Relaxed structures: In0.5625Al0.0625Ga0.375As/In0.1875Al0.8125As0.875Sb0.125 on InP(001)

Each layer is strained to the substrate's lattice, and an alloy is one quasirandom cell.

A superlattice of the two layers (Al21As46Ga7In20Sb2), relaxed in r2SCAN:
96
Lattice="8.3226 0 0 0 8.3226 0 0 0 34.8701" pbc="T T T"
In 8.279 0.01 0.726
In 8.279 4.148 0.686
Al 4.2 4.156 0.713
In 4.198 8.318 0.719
As 2.171 4.151 2.08
As 6.149 4.092 2.213
As 2.077 8.319 2.242
As 6.237 0.083 2.366
In 2.093 2.134 3.734
Ga 6.226 2.143 3.72
In 2.092 6.174 3.733
In 6.229 6.192 3.779
As 4.269 2.179 5.206
As 8.213 2.187 5.181
As 0.011 6.136 5.315
As 4.148 6.14 5.338
In 4.194 0.037 6.715
In 8.282 0.039 6.714
Ga 4.195 4.119 6.715
Ga 8.287 4.121 6.705
As 2.079 4.053 8.031
As 6.243 4.155 8.14
As 2.085 0.102 8.224
As 6.229 8.315 8.332
Ga 2.092 2.134 9.567
Ga 6.23 2.125 9.584
In 2.098 6.186 9.591
Ga 6.231 6.186 9.603
As 0.003 2.112 10.896
As 4.158 2.192 10.961
As 8.218 6.225 11.023
As 4.272 6.136 11.087
In 4.194 0.046 12.494
In 8.282 0.053 12.51
Al 4.193 4.12 12.49
In 8.287 4.121 12.551
As 2.204 4.156 13.912
As 2.081 0.002 14.024
As 6.112 4.031 14.019
As 6.232 0.134 14.135
In 2.126 2.118 15.545
In 2.13 6.202 15.536
In 6.201 6.207 15.482
Ga 6.192 2.126 15.577
As 8.231 2.21 16.966
As 8.3 6.115 17.011
As 4.251 2.087 17.108
As 4.196 6.238 17.149
In 8.27 0.008 18.401
Al 4.21 0.002 18.459
Al 4.197 4.159 18.481
Al 8.285 4.157 18.467
As 2.079 4.233 19.777
As 2.166 8.243 19.792
As 6.242 4.146 19.904
As 6.154 0.017 19.965
Al 2.101 6.252 21.212
In 2.093 2.065 21.27
Al 6.23 2.092 21.327
Al 6.226 6.232 21.26
As 0.012 6.266 22.57
As 4.154 6.253 22.63
As 4.237 2.067 22.779
As 8.248 2.06 22.751
Al 0.066 4.22 23.969
Al 4.091 4.199 24.01
Al 4.184 8.283 24.096
Al 8.308 8.264 24.057
As 2.069 4.285 25.384
As 2.067 8.208 25.4
Sb 6.251 4.191 25.495
As 6.268 8.282 25.498
In 2.013 2.092 26.832
Al 6.333 1.98 26.922
Al 2.084 6.243 26.9
Al 6.239 6.332 27.003
As 0.014 6.182 28.289
As 4.148 6.269 28.345
As 8.255 2.153 28.415
Sb 4.226 2.059 28.476
Al 8.291 4.214 29.775
Al 4.181 4.307 29.845
Al 4.158 8.179 29.9
In 8.317 8.284 29.866
As 2.061 4.299 31.133
As 6.251 4.211 31.226
As 2.179 8.192 31.314
As 6.134 8.285 31.358
In 2.125 2.131 32.627
Al 6.2 2.116 32.611
Al 2.095 6.195 32.715
Al 6.229 6.212 32.693
As 8.216 2.071 33.99
As 8.309 6.247 34.006
As 4.273 2.19 34.128
As 4.181 6.124 34.097
